Relaxed structures from a DFT study of these cases:
- an O vacancy with added NH near the interface of amorphous Al2O3 on amorphous InGa3Zn2O8
- an O vacancy near the interface of amorphous Al2O3 on amorphous InGa3Zn2O8

They can include metastable forms and reference structures, such as a clean host or a free molecule. Learned potentials proposed many of the starting structures, and made any amorphous part.

A periodic cell (Al52Ga30HIn10NO157Zn20), relaxed in r2SCAN:
271
Lattice="11 0 0 0 11 0 0 0 25.3497" pbc="T T T"
Ga 8.354 3.898 0.234
O 7.851 9.371 0.229
O 0.269 9.9 0.283
In 2.506 3.897 0.436
Zn 7.545 0.326 0.714
Zn 3.593 0.669 0.68
O 5.608 7.194 0.757
Ga 9.572 9.086 0.927
Ga 5.532 5.233 0.969
Ga 3.418 7.337 1.011
O 5.775 3.189 1.213
O 3.673 5.465 1.162
O 8.934 5.457 1.17
In 10.967 6.184 1.249
O 1.497 7.721 1.201
O 8.967 2.816 1.619
O 2.977 2.282 1.676
Zn 10.914 2.86 1.699
O 3.276 10.088 1.72
O 0.342 0.977 1.772
Zn 1.421 9.708 1.903
O 8.966 10.551 2.133
O 6.256 0.353 2.186
O 0.769 4.457 2.33
O 9.849 7.791 2.327
Ga 6.025 2.097 2.629
O 5.992 5.501 2.812
Zn 8.286 6.396 2.774
O 3.907 7.806 2.792
O 7.247 7.985 3.135
Ga 10.261 0.373 3.17
Zn 8.687 3.672 3.284
Ga 5.603 7.281 3.338
Ga 3.83 9.844 3.443
Ga 2.81 2.007 3.458
In 7.267 10.007 3.465
O 0.358 9.825 3.601
O 4.631 2.539 3.875
Zn 4.756 4.575 3.919
O 0.929 6.709 3.886
O 7.264 2.46 3.951
Ga 10.693 8.066 3.96
O 2.855 0.335 4.121
Ga 1.247 4.801 4.082
O 9.989 1.865 4.287
O 8.715 5.236 4.319
Zn 2.774 7.127 4.341
O 5.399 9.743 4.384
O 1.74 2.936 4.583
O 3.085 5.201 4.688
O 8.653 10.687 4.905
O 2.929 8.908 5.045
Zn 1.588 10.354 5.122
Ga 8.289 1.525 5.221
O 5.134 7.204 5.174
Ga 5.471 2.445 5.575
O 5.888 4.258 5.635
O 10.009 7.988 5.637
O 0.499 4.685 5.829
Zn 10.697 2.886 5.867
Ga 4.606 8.845 5.973
O 6.631 1.128 6.105
In 7.802 4.981 6.217
Zn 4.784 5.847 6.434
O 8.733 2.866 6.52
In 2.428 3.857 6.536
Zn 10.723 6.314 6.579
In 9.099 9.573 6.668
O 0.512 10.302 6.66
O 4.041 2.443 6.757
O 4.521 10.439 6.983
O 7.066 9.155 7.173
O 0.951 2.443 7.437
Ga 6.295 10.806 7.401
O 9.178 5.729 7.516
O 1.308 7.05 7.454
O 6.304 5.978 7.676
Ga 0.842 8.748 7.724
Zn 1.499 0.558 7.77
O 3.608 5.095 7.766
O 4.192 8.032 7.795
O 8.83 0.251 8.043
Ga 4.437 1.934 8.476
In 8.03 2.214 8.508
O 10.114 8.889 8.476
O 6.124 1.183 8.701
Zn 2.842 6.701 8.715
Ga 3.845 9.787 8.666
In 6.165 7.821 8.757
O 2.002 9.577 8.833
O 3.153 0.74 8.897
Ga 5.437 4.831 8.983
Ga 0.364 2.722 9.202
O 7.116 3.991 9.194
Zn 8.786 5.088 9.269
O 9.646 3.196 9.562
O 5.499 9.715 9.573
O 0.253 0.856 9.679
O 4.478 3.307 9.691
Ga 9.618 10.872 9.717
O 1.571 3.951 9.849
Ga 9.535 7.915 9.913
O 4.859 6.302 9.999
O 7.781 7.44 9.966
Zn 1.927 0.063 10.371
O 8.24 0.942 10.535
O 9.963 6.22 10.477
Zn 6.328 0.198 10.559
O 1.98 6.964 10.564
Ga 3.053 3.365 10.853
O 9.858 9.469 10.986
In 0.719 5.396 11.221
O 3.005 9.768 11.259
O 2.442 1.74 11.498
In 9.227 2.423 11.705
Zn 7.946 6.479 11.711
Ga 4.501 6.332 11.815
H 7.133 4.233 11.934
Ga 2.199 8.269 11.872
O 3.416 4.732 12.048
O 5.361 0.906 12.054
O 10.874 3.601 12.101
O 8.09 4.456 12.069
O 6.15 6.908 12.416
Zn 3.758 0.038 12.523
O 10.384 0.947 12.806
Ga 1.15 1.455 12.824
Ga 9.912 9.165 12.853
O 3.529 7.484 12.95
O 8.568 7.875 12.991
O 0.665 8.353 13.012
O 0.651 5.667 13.318
Ga 6.155 1.914 13.36
N 6.016 3.735 13.498
O 2.066 10.991 13.5
O 8.102 2.048 13.581
Ga 6.793 8.237 13.575
Zn 4.185 4.126 13.734
O 6.61 10.019 13.787
Al 0.16 4.07 13.865
Al 7.823 4.062 13.915
O 1.367 2.772 14.014
Al 0.726 7.089 14.298
O 9.739 10.027 14.471
Ga 9.468 0.931 14.598
O 9.528 4.013 14.589
O 7.559 5.643 14.794
Al 3.78 7.509 14.8
O 4.216 5.72 15.018
O 5.54 1.351 15.105
O 5.794 7.608 15.093
O 3.443 9.298 15.104
Al 2.08 10.461 15.158
O 2.129 6.844 15.276
Al 6.508 10.853 15.305
O 10.374 7.298 15.375
O 3.302 3.444 15.52
Al 5.91 5.774 15.584
Al 1.545 2.533 15.8
O 0.841 4.309 15.824
Al 2.571 5.15 15.84
Al 8.809 6.518 15.764
O 8.096 0.38 15.923
O 10.582 1.913 15.88
O 2.347 0.964 16.031
Al 9.995 9.011 15.983
O 0.741 9.661 16.041
Al 4.835 2.706 16.124
O 8.302 8.235 16.103
Al 9.874 3.575 16.383
O 5.874 4.131 16.466
O 5.799 9.811 16.522
Al 6.627 8.211 16.744
Al 4.139 9.36 16.753
O 9.068 5.192 16.944
O 8.171 2.889 16.957
O 4.146 7.656 17.056
O 6.76 6.37 17.172
Al 7.382 4.44 17.367
Al 8.055 1.226 17.477
O 4.413 1.967 17.642
O 2.649 5.314 17.594
O 2.98 10.218 17.64
O 1.647 2.59 17.757
Al 1.233 9.641 17.771
Al 2.79 1.052 17.898
O 10.278 9.138 18.092
O 10.431 3.488 18.194
Al 2.953 6.98 18.152
O 1.497 7.976 18.24
O 6.633 0.633 18.339
Al 1.297 4.349 18.358
O 9.461 0.835 18.483
Al 0.029 1.817 18.52
O 6.936 8.544 18.473
O 1.001 0.23 18.575
O 0.227 5.747 18.604
Al 9.565 5.074 18.95
Al 7.344 6.843 18.935
Al 10.852 7.455 18.955
O 7.608 4.795 19.091
O 9.094 6.885 19.079
Al 5.234 1.582 19.199
Al 9.548 10.264 19.341
Al 6.472 10.076 19.378
O 3.497 0.967 19.656
O 4.819 9.369 19.657
O 3.546 6.804 19.786
O 6.055 2.929 20.134
O 1.984 4.251 20.079
O 6.051 6.453 20.094
O 0.571 1.914 20.24
O 8.053 10.092 20.23
Al 1.083 0.167 20.472
Al 6.238 4.715 20.531
O 5.798 0.479 20.626
Al 4.995 7.844 20.641
O 2.209 9.766 20.596
O 9.877 4.715 20.677
O 0.279 7.522 20.679
Al 3.888 10.509 20.672
Al 3.03 5.506 20.836
O 10.539 10.333 20.766
Al 1.392 3.04 21.254
O 4.46 4.616 21.406
Al 6.653 1.832 21.486
Al 0.125 5.85 21.535
Al 1.823 8.167 21.536
O 6.337 8.589 21.627
O 1.879 6.256 21.937
O 3.679 8.193 21.895
Al 7.696 9.578 21.894
O 8.335 2.352 21.979
O 7.274 4.889 22.04
Al 8.963 4.223 22.15
O 1.093 0.421 22.273
O 2.771 2.455 22.261
O 0.487 3.977 22.405
O 4.004 10.939 22.49
Al 10.715 10.188 22.589
Al 4.212 3.402 22.674
O 9.187 9.065 22.72
O 9.86 6.046 22.768
O 7.189 0.103 22.86
O 5.705 2.469 22.853
O 0.908 8.844 23.042
Al 2.566 0.828 23.051
Al 8.521 1.362 23.468
Al 6.651 5.768 23.456
O 5.076 6.39 23.468
Al 4.282 7.91 23.497
Al 5.46 10.803 23.535
Al 9.316 7.482 23.554
O 10.026 0.483 23.88
O 9.316 3.78 23.953
Al 0.082 3.969 24.082
O 7.65 7.114 24.056
O 5.446 9.145 24.162
O 4.096 3.491 24.435
O 2.949 8.016 24.649
O 2.147 0.556 24.705
Al 5.753 2.603 24.777
O 6.687 4.58 24.839
Al 1.123 8.394 24.787
O 5.17 0.869 24.91
O 7.58 1.922 24.875
O 0.963 5.17 25.008
O 10.334 7.706 24.994
O 0.55 2.599 25.099
Al 6.639 8.194 25.079
Al 0.436 0.754 25.24

A periodic cell (Al52Ga30HIn10NO157Zn20, charge +1, net moment 1 μB), relaxed in r2SCAN:
271
Lattice="11 0 0 0 11 0 0 0 25.3497" pbc="T T T"
Ga 8.367 3.899 0.213
O 7.869 9.378 0.226
O 0.279 9.907 0.284
In 2.495 3.9 0.452
Zn 7.58 0.341 0.742
Zn 3.59 0.675 0.696
O 5.596 7.173 0.733
Ga 9.581 9.091 0.946
Ga 5.528 5.218 0.974
Ga 3.42 7.33 1.023
O 8.951 5.457 1.14
O 5.758 3.185 1.208
O 3.67 5.459 1.176
O 1.504 7.729 1.212
In 10.98 6.185 1.266
O 8.969 2.813 1.592
O 2.97 2.283 1.682
Zn 10.913 2.863 1.7
O 3.29 10.083 1.717
O 0.345 0.984 1.764
Zn 1.433 9.722 1.913
O 8.976 10.556 2.138
O 6.262 0.347 2.182
O 0.791 4.451 2.319
O 9.855 7.79 2.337
Ga 6.02 2.091 2.623
O 6.004 5.498 2.805
Zn 8.291 6.4 2.756
O 3.921 7.81 2.79
O 7.243 7.999 3.079
Ga 10.276 0.374 3.174
Zn 8.685 3.671 3.263
Ga 5.615 7.277 3.336
Ga 3.843 9.845 3.444
Ga 2.813 2.005 3.465
In 7.275 10.01 3.479
O 0.367 9.828 3.603
O 4.636 2.534 3.872
O 7.276 2.454 3.926
Zn 4.766 4.57 3.91
O 0.941 6.705 3.862
Ga 10.706 8.064 3.968
O 2.853 0.329 4.114
Ga 1.263 4.801 4.08
O 10.003 1.876 4.267
O 8.724 5.24 4.287
Zn 2.784 7.127 4.335
O 5.408 9.76 4.398
O 1.746 2.94 4.587
O 3.101 5.205 4.68
O 8.672 10.691 4.91
O 2.942 8.905 5.042
Zn 1.598 10.343 5.13
Ga 8.305 1.533 5.201
O 5.159 7.216 5.165
Ga 5.477 2.447 5.572
O 5.906 4.254 5.618
O 10.045 8.002 5.65
O 0.522 4.699 5.83
Zn 10.71 2.901 5.859
Ga 4.611 8.848 5.976
O 6.649 1.139 6.096
In 7.821 4.991 6.195
Zn 4.813 5.846 6.407
O 8.751 2.875 6.489
In 2.439 3.861 6.542
Zn 10.756 6.325 6.606
In 9.136 9.589 6.685
O 0.553 10.302 6.69
O 4.047 2.435 6.753
O 4.536 10.447 6.994
O 7.105 9.168 7.204
O 0.958 2.445 7.43
Ga 6.315 10.811 7.377
O 9.19 5.74 7.485
O 1.341 7.057 7.487
O 6.328 5.999 7.644
O 3.652 5.087 7.748
Zn 1.529 0.581 7.764
O 4.227 8.045 7.782
Ga 0.862 8.752 7.768
O 8.863 0.273 8.055
Ga 4.456 1.927 8.468
In 8.04 2.229 8.47
O 10.124 8.891 8.489
O 6.138 1.166 8.693
Zn 2.914 6.717 8.683
Ga 3.871 9.786 8.677
In 6.204 7.815 8.764
O 3.16 0.748 8.911
Ga 5.464 4.832 8.942
O 2.035 9.554 8.888
O 7.137 3.999 9.132
Ga 0.374 2.743 9.197
Zn 8.792 5.142 9.257
O 9.655 3.225 9.515
O 5.504 9.685 9.618
O 0.259 0.883 9.711
O 4.526 3.3 9.688
Ga 9.611 10.918 9.749
O 1.636 3.964 9.768
Ga 9.533 7.905 9.918
O 4.877 6.301 9.954
O 7.814 7.29 9.968
O 10.138 6.24 10.333
Zn 1.915 0.073 10.372
Zn 6.327 0.207 10.548
O 8.229 0.986 10.55
O 2.2 6.964 10.634
Ga 3.081 3.367 10.81
O 9.805 9.478 10.986
In 0.829 5.429 11.142
O 3.001 9.834 11.316
O 2.469 1.784 11.536
In 9.161 2.578 11.63
Zn 7.839 6.321 11.733
Ga 4.372 6.41 11.734
Ga 2.202 8.338 11.91
O 5.348 0.953 12.035
O 0.032 3.525 11.952
O 3.425 4.727 12.03
O 8.303 4.484 12.144
H 5.99 4.072 12.421
O 6.055 6.899 12.39
Zn 3.685 0.183 12.523
O 10.309 1.118 12.833
Ga 1.089 1.603 12.803
Ga 9.845 9.115 12.828
O 3.486 7.506 12.998
O 8.501 7.837 12.959
O 0.637 8.356 12.996
Ga 6.178 1.889 13.346
O 0.632 5.666 13.264
N 5.945 3.757 13.391
O 1.969 0.103 13.497
Ga 6.73 8.247 13.506
O 8.045 2.133 13.646
Al 0.072 4.072 13.652
Zn 4.058 4.142 13.765
Al 7.89 4.095 13.826
O 6.596 10.037 13.769
O 1.3 2.89 14.087
Al 0.722 7.074 14.26
O 9.717 10.045 14.41
Ga 9.455 0.972 14.578
O 9.593 4.05 14.604
O 7.544 5.609 14.784
Al 3.748 7.518 14.83
O 4.202 5.724 15.034
O 5.548 1.401 15.08
O 5.792 7.618 15.073
O 3.376 9.33 15.08
Al 2.011 10.499 15.125
O 2.092 6.811 15.284
O 10.361 7.304 15.322
Al 6.508 10.871 15.287
O 3.294 3.446 15.527
Al 5.902 5.791 15.567
Al 8.809 6.507 15.718
O 8.098 0.379 15.914
O 10.575 1.915 15.906
Al 1.48 2.524 15.852
Al 2.576 5.152 15.897
Al 9.963 9.021 15.899
O 2.329 0.968 16.04
O 0.689 9.685 16.042
Al 4.81 2.7 16.144
O 8.3 8.224 16.09
O 0.879 4.297 16.182
Al 9.902 3.593 16.399
O 5.887 4.109 16.39
O 5.778 9.834 16.496
Al 6.614 8.224 16.711
Al 4.107 9.411 16.706
O 8.181 2.892 16.948
O 9.068 5.212 16.941
O 4.113 7.696 16.985
O 6.73 6.366 17.159
Al 7.383 4.44 17.327
Al 8.063 1.229 17.472
O 4.399 1.954 17.645
O 2.71 5.344 17.642
O 2.955 10.209 17.659
O 1.626 2.524 17.818
Al 1.198 9.639 17.768
Al 2.768 1.037 17.917
Al 2.969 7.024 18.132
O 10.265 9.111 18.129
O 10.389 3.473 18.241
Al 1.253 4.345 18.215
O 1.476 7.966 18.239
O 6.633 0.635 18.334
O 6.932 8.545 18.443
O 9.446 0.821 18.506
O 0.97 0.199 18.618
Al 0.012 1.809 18.567
O 0.206 5.735 18.673
Al 7.326 6.84 18.914
Al 10.816 7.445 18.884
Al 9.535 5.034 18.987
O 7.591 4.785 19.066
O 9.082 6.869 19.135
Al 5.228 1.579 19.192
Al 6.474 10.072 19.356
Al 9.54 10.251 19.359
O 3.491 0.968 19.661
O 4.832 9.361 19.678
O 3.575 6.845 19.756
O 1.959 4.228 20.009
O 6.037 2.924 20.133
O 6.049 6.448 20.085
O 8.039 10.072 20.241
O 0.533 1.886 20.294
Al 1.075 0.145 20.496
Al 6.211 4.711 20.515
O 5.776 0.47 20.619
O 2.237 9.769 20.615
O 9.813 4.643 20.726
Al 3.022 5.481 20.683
O 0.266 7.512 20.692
Al 5.001 7.836 20.659
Al 3.924 10.534 20.678
O 10.549 10.255 20.783
Al 1.423 3.037 21.218
O 4.408 4.616 21.366
Al 6.608 1.815 21.491
Al 0.061 5.717 21.577
Al 1.883 8.259 21.593
O 1.798 6.336 21.715
O 6.334 8.546 21.663
O 3.685 8.161 21.93
Al 7.681 9.552 21.908
O 8.297 2.302 21.975
O 7.228 4.867 22.035
Al 8.847 4.104 22.14
O 2.776 2.435 22.24
O 1.091 0.387 22.293
O 0.605 4.056 22.396
O 4.006 10.925 22.5
Al 10.703 10.181 22.623
Al 4.191 3.419 22.671
O 9.181 9.056 22.731
O 5.685 2.484 22.847
O 9.88 6.08 22.796
O 7.161 0.078 22.863
Al 2.568 0.823 23.058
O 0.91 8.831 23.053
O 5.054 6.342 23.45
Al 8.488 1.31 23.473
Al 6.643 5.764 23.466
Al 4.304 7.88 23.529
Al 9.308 7.486 23.591
Al 5.446 10.783 23.567
O 10.01 0.469 23.878
O 9.324 3.767 23.9
Al 0.089 3.987 24.063
O 7.639 7.109 24.068
O 5.446 9.128 24.188
O 4.076 3.501 24.43
O 2.943 7.985 24.645
O 2.149 0.566 24.711
Al 5.737 2.606 24.775
O 6.694 4.565 24.832
Al 1.124 8.392 24.813
O 5.152 0.877 24.908
O 7.57 1.915 24.865
O 0.965 5.185 24.997
O 10.338 7.717 25.014
O 0.54 2.607 25.074
Al 6.653 8.196 25.112
Al 0.442 0.762 25.247

A periodic cell (Al52Ga30HIn10NO157Zn20, charge +2), relaxed in r2SCAN:
271
Lattice="11 0 0 0 11 0 0 0 25.3497" pbc="T T T"
Ga 8.358 3.872 0.212
O 7.87 9.372 0.231
O 0.283 9.894 0.286
In 2.505 3.887 0.426
Zn 7.573 0.33 0.723
Zn 3.598 0.669 0.694
O 5.582 7.156 0.675
Ga 9.586 9.082 0.941
Ga 5.529 5.205 0.97
Ga 3.411 7.312 1.028
O 8.93 5.442 1.148
O 5.779 3.189 1.212
O 3.67 5.443 1.186
O 1.503 7.713 1.217
In 10.972 6.173 1.254
O 8.995 2.809 1.598
O 2.979 2.285 1.681
Zn 10.942 2.859 1.699
O 3.292 10.094 1.742
O 0.363 0.976 1.768
Zn 1.438 9.707 1.909
O 8.987 10.549 2.137
O 6.269 0.345 2.18
O 0.767 4.464 2.348
O 9.858 7.778 2.339
Ga 6.034 2.087 2.623
O 5.999 5.509 2.802
Zn 8.289 6.397 2.753
O 3.933 7.802 2.792
O 7.236 7.997 3.039
Ga 10.288 0.37 3.169
Zn 8.702 3.665 3.259
Ga 5.619 7.28 3.356
Ga 2.812 2.006 3.461
Ga 3.852 9.866 3.463
In 7.288 10.006 3.463
O 0.376 9.819 3.609
O 4.64 2.528 3.868
O 7.286 2.454 3.929
Zn 4.756 4.554 3.883
O 0.949 6.711 3.9
Ga 10.703 8.063 3.97
O 2.858 0.344 4.145
Ga 1.263 4.817 4.099
O 10.013 1.859 4.28
O 8.725 5.237 4.283
Zn 2.781 7.148 4.328
O 5.425 9.753 4.399
O 1.768 2.97 4.588
O 3.133 5.233 4.734
O 8.663 10.678 4.917
O 2.968 8.912 5.052
Zn 1.6 10.336 5.138
Ga 8.305 1.522 5.202
O 5.211 7.231 5.193
Ga 5.468 2.437 5.574
O 5.885 4.25 5.608
O 10.04 7.988 5.654
Zn 10.708 2.888 5.863
O 0.517 4.696 5.854
Ga 4.638 8.865 5.994
O 6.651 1.144 6.11
In 7.803 4.955 6.169
Zn 4.77 5.841 6.365
O 8.749 2.875 6.487
In 2.431 3.844 6.563
Zn 10.745 6.324 6.612
In 9.126 9.575 6.686
O 0.547 10.292 6.693
O 4.045 2.439 6.763
O 4.552 10.455 7.011
O 7.093 9.152 7.208
O 0.949 2.442 7.435
Ga 6.336 10.813 7.402
O 9.155 5.746 7.465
O 1.335 7.047 7.489
O 6.294 6 7.602
O 3.665 5.097 7.747
Zn 1.506 0.573 7.779
O 4.227 8.047 7.788
Ga 0.853 8.748 7.775
O 8.83 0.26 8.055
Ga 4.451 1.911 8.473
In 8.038 2.231 8.471
O 10.114 8.883 8.489
O 6.138 1.175 8.709
Zn 2.915 6.741 8.696
Ga 3.869 9.792 8.69
In 6.201 7.814 8.778
O 3.151 0.737 8.912
Ga 5.413 4.827 8.923
O 2.032 9.537 8.896
O 7.12 4.04 9.046
Ga 0.36 2.748 9.206
Zn 8.795 5.165 9.27
O 9.638 3.241 9.511
O 5.514 9.688 9.622
O 0.246 0.879 9.693
O 4.515 3.295 9.685
Ga 9.595 10.916 9.749
O 1.636 3.961 9.763
O 4.877 6.302 9.939
O 7.832 7.219 9.934
Ga 9.535 7.903 9.933
O 10.192 6.245 10.282
Zn 1.906 0.074 10.38
O 8.225 1.002 10.543
Zn 6.326 0.213 10.566
O 2.248 6.955 10.654
Ga 3.071 3.351 10.817
O 9.78 9.478 10.987
In 0.846 5.427 11.156
O 3.005 9.833 11.308
O 2.449 1.77 11.529
In 9.162 2.572 11.648
Zn 7.791 6.325 11.748
Ga 4.323 6.421 11.717
Ga 2.194 8.352 11.926
O 5.335 0.969 12.031
O 0.021 3.535 11.953
O 3.413 4.721 12.025
O 8.282 4.491 12.123
H 5.977 4.074 12.407
O 6.016 6.933 12.359
Zn 3.691 0.17 12.533
O 10.307 1.103 12.829
Ga 1.088 1.579 12.815
Ga 9.829 9.115 12.84
O 8.47 7.85 12.935
O 3.467 7.51 13.009
O 0.619 8.348 12.985
Ga 6.17 1.898 13.349
O 0.645 5.663 13.269
N 5.939 3.767 13.38
O 1.974 0.082 13.498
Ga 6.702 8.262 13.499
O 8.041 2.138 13.631
Al 0.083 4.07 13.665
Zn 4.054 4.146 13.767
Al 7.887 4.103 13.819
O 6.577 10.053 13.757
O 1.307 2.876 14.078
Al 0.717 7.075 14.266
O 9.716 10.04 14.422
Ga 9.453 0.965 14.584
O 9.587 4.046 14.59
O 7.539 5.62 14.768
Al 3.74 7.517 14.837
O 4.196 5.724 15.031
O 5.54 1.408 15.078
O 5.78 7.621 15.064
O 3.374 9.327 15.086
Al 2.012 10.494 15.134
O 2.085 6.815 15.293
O 10.347 7.306 15.313
Al 6.498 10.877 15.285
O 3.292 3.446 15.525
Al 5.897 5.791 15.561
Al 8.797 6.513 15.723
O 8.09 0.385 15.906
O 10.575 1.912 15.896
Al 1.485 2.523 15.851
Al 2.569 5.153 15.897
Al 9.965 9.018 15.925
O 2.333 0.965 16.043
O 0.695 9.68 16.046
O 8.291 8.23 16.09
Al 4.804 2.701 16.151
O 0.875 4.294 16.155
Al 9.9 3.59 16.392
O 5.887 4.109 16.378
O 5.773 9.836 16.49
Al 6.605 8.226 16.704
Al 4.105 9.405 16.709
O 8.179 2.888 16.943
O 9.058 5.204 16.929
O 4.116 7.693 17.002
O 6.725 6.369 17.147
Al 7.378 4.431 17.323
Al 8.063 1.228 17.468
O 2.712 5.337 17.641
O 4.399 1.96 17.657
O 2.966 10.213 17.67
O 1.629 2.53 17.817
Al 1.202 9.637 17.774
Al 2.77 1.041 17.927
Al 2.963 7.014 18.145
O 10.266 9.117 18.121
O 10.39 3.473 18.231
Al 1.258 4.347 18.223
O 1.486 7.972 18.247
O 6.63 0.634 18.326
O 6.91 8.547 18.439
O 9.442 0.82 18.504
O 0.974 0.202 18.616
Al 0.01 1.81 18.569
O 0.204 5.747 18.614
Al 7.319 6.841 18.899
Al 10.825 7.457 18.932
Al 9.538 5.051 18.955
O 7.579 4.791 19.058
O 9.072 6.874 19.092
Al 5.231 1.579 19.204
Al 6.475 10.085 19.347
Al 9.541 10.248 19.356
O 3.499 0.959 19.673
O 4.843 9.356 19.708
O 3.564 6.83 19.78
O 1.949 4.253 20.028
O 6.047 2.927 20.135
O 6.057 6.46 20.096
O 8.035 10.042 20.235
O 0.541 1.887 20.289
Al 1.069 0.142 20.497
Al 6.238 4.711 20.511
O 5.806 0.473 20.621
O 2.219 9.75 20.616
O 9.839 4.703 20.688
O 0.26 7.494 20.678
Al 4.978 7.815 20.657
Al 3.894 10.517 20.689
Al 3.02 5.483 20.755
O 10.526 10.295 20.792
Al 1.401 3.046 21.226
O 4.441 4.619 21.386
Al 6.645 1.827 21.485
Al 0.108 5.793 21.547
Al 1.827 8.178 21.553
O 6.331 8.56 21.673
O 1.873 6.276 21.855
O 3.679 8.173 21.923
Al 7.699 9.576 21.916
O 8.327 2.337 21.973
O 7.26 4.878 22.03
Al 8.925 4.177 22.142
O 2.766 2.446 22.249
O 1.097 0.379 22.296
O 0.528 4.017 22.388
O 4.009 10.932 22.5
Al 10.71 10.174 22.619
Al 4.203 3.399 22.661
O 9.182 9.055 22.741
O 5.696 2.462 22.847
O 9.868 6.041 22.784
O 7.189 0.098 22.864
O 0.899 8.81 23.05
Al 2.567 0.826 23.057
O 5.083 6.394 23.425
Al 8.526 1.358 23.47
Al 6.667 5.76 23.454
Al 4.288 7.922 23.528
Al 5.463 10.819 23.549
Al 9.326 7.474 23.57
O 10.025 0.477 23.89
O 9.325 3.754 23.927
Al 0.091 3.975 24.066
O 7.654 7.109 24.057
O 5.468 9.147 24.157
O 4.097 3.507 24.424
O 2.159 0.557 24.714
O 2.952 8.004 24.664
Al 5.75 2.609 24.77
O 6.686 4.567 24.823
Al 1.124 8.383 24.804
O 5.168 0.879 24.918
O 7.581 1.927 24.872
O 0.967 5.174 25.002
O 10.338 7.697 25.013
O 0.564 2.603 25.084
Al 6.663 8.198 25.086
Al 0.448 0.753 25.242
